Relaxed structures: Fm-3m Co2MnSi(110) on I-42d ZnSnP2(110)

2 cells of Co2MnSi(110) on 1 of ZnSnP2(110), with [1-12] along [1-11]; the film is strained by +1.2% and +1.0% in the plane and −1.2% along its normal. The learned potential PET-MAD placed the film on the substrate, for up to three pairs of terminations. DFT then relaxed up to 6 Å on each side of the interface, with the rest of the substrate held and the rest of the film rigid, and the same atoms of each slab alone.

The interface (24 Co, 12 Mn, 24 P, 12 Si, 12 Sn and 12 Zn atoms), relaxed in r2SCAN+rVV10:
96
Lattice="6.9057 0 0 -2.3148 6.5062 0 0 0 48" pbc="T T F"
P 1.235 3.892 7.1
P 5.887 0.788 7.164
Sn 1.399 6.217 7.724
Zn -0.829 3.083 7.758
Zn 2.241 3.29 9.196
P 4.525 3.985 9.251
Sn -2.284 6.495 9.311
P 2.356 0.92 9.421
P 1.199 4.122 11.21
Sn 5.744 3.244 11.327
Zn 1.151 6.502 11.336
P 5.72 0.732 11.41
P 2.25 0.742 13.223
Zn 0 0 13.31
Sn 2.296 3.253 13.31
P 4.646 4.138 13.397
P 5.803 0.884 15.213
Sn 3.453 0 15.301
Zn -1.157 3.253 15.301
P 1.093 3.995 15.388
P 4.546 3.995 17.204
Sn 0 0 17.291
Zn 2.296 3.253 17.291
P 2.351 0.884 17.378
P 1.193 4.138 19.195
Zn 3.453 0 19.282
Sn -1.157 3.253 19.282
P 5.703 0.742 19.369
P 2.25 0.742 21.186
Zn 0 0 21.273
Sn 2.296 3.253 21.273
P 4.646 4.138 21.36
P 5.803 0.884 23.176
Sn 3.453 0 23.263
Zn -1.157 3.253 23.263
P 1.093 3.995 23.351
Zn 2.313 3.25 25.213
P 4.548 3.998 25.16
Sn 0.009 0.004 25.256
P 2.362 0.894 25.365
P 1.185 4.183 27.059
Zn 3.438 0.035 27.298
Sn -1.155 3.264 27.251
P 5.729 0.729 27.354
Sn 2.241 3.271 29.109
Zn 0.084 0.099 29.185
P 2.591 0.571 29.458
P 4.924 4.006 29.531
Co 1.303 1.582 31.092
Mn 3.713 2.322 31.125
Co 3.58 4.845 31.127
Mn -0.939 5.611 31.133
Co -0.951 3.183 31.253
Co 1.34 6.433 31.259
Si 5.898 0.783 31.363
Si 1.251 4.066 31.415
Si 2.487 0.758 33.18
Co 4.78 1.578 33.212
Mn 0.208 2.363 33.183
Co 2.508 3.179 33.153
Si 4.779 4.008 33.185
Co 0.149 4.839 33.224
Mn 2.497 5.622 33.196
Co -2.108 6.432 33.17
Co 1.35 1.563 35.14
Co -0.963 3.194 35.138
Co 3.644 4.814 35.144
Co 1.329 6.448 35.141
Si 5.948 0.753 35.153
Mn 3.639 2.383 35.156
Si 1.34 4.004 35.152
Mn -0.974 5.639 35.165
Si 2.495 0.754 37.105
Co 4.795 1.568 37.105
Mn 0.19 2.381 37.105
Co 2.49 3.194 37.105
Si 4.79 4.008 37.105
Co 0.185 4.821 37.105
Mn 2.485 5.634 37.105
Co -2.12 6.447 37.105
Si 5.947 0.754 39.051
Co 1.342 1.568 39.051
Mn 3.642 2.381 39.051
Co -0.963 3.194 39.051
Si 1.337 4.008 39.051
Co 3.638 4.821 39.051
Mn -0.968 5.634 39.051
Co 1.332 6.447 39.051
Si 2.495 0.754 40.996
Co 4.795 1.568 40.996
Mn 0.19 2.381 40.996
Co 2.49 3.194 40.996
Si 4.79 4.008 40.996
Co 0.185 4.821 40.996
Mn 2.485 5.634 40.996
Co -2.12 6.447 40.996

The strained slab of Fm-3m Co2MnSi(110) alone (24 Co, 12 Mn and 12 Si atoms), relaxed in r2SCAN+rVV10:
48
Lattice="6.9057 0 0 -2.3148 6.5062 0 0 0 23.04" pbc="T T F"
Co 3.762 0.349 6.626
Co 1.322 2.071 6.626
Mn 3.69 2.837 6.565
Co -0.849 3.602 6.626
Co 3.618 5.324 6.626
Mn -0.92 6.09 6.565
Si 5.995 1.21 6.723
Si 1.385 4.463 6.723
Si 2.542 1.21 8.537
Si 4.838 4.463 8.537
Co 0.251 0.39 8.593
Co 4.833 2.03 8.593
Mn 0.237 2.837 8.6
Co 2.547 3.643 8.593
Co 0.223 5.283 8.593
Mn 2.532 6.09 8.6
Co 3.685 0.403 10.537
Si 5.995 1.21 10.539
Co 1.399 2.017 10.537
Mn 3.69 2.837 10.546
Co -0.925 3.656 10.537
Si 1.385 4.463 10.539
Co 3.694 5.27 10.537
Mn -0.92 6.09 10.546
Co 0.242 0.397 12.493
Si 2.542 1.21 12.493
Co 4.842 2.023 12.493
Mn 0.237 2.837 12.493
Co 2.537 3.65 12.493
Si 4.838 4.463 12.493
Co 0.232 5.276 12.493
Mn 2.532 6.09 12.493
Co 3.695 0.397 14.438
Si 5.995 1.21 14.438
Co 1.39 2.023 14.438
Mn 3.69 2.837 14.438
Co -0.916 3.65 14.438
Si 1.385 4.463 14.438
Co 3.685 5.276 14.438
Mn -0.92 6.09 14.438
Co 0.242 0.397 16.384
Si 2.542 1.21 16.384
Co 4.842 2.023 16.384
Mn 0.237 2.837 16.384
Co 2.537 3.65 16.384
Si 4.838 4.463 16.384
Co 0.232 5.276 16.384
Mn 2.532 6.09 16.384
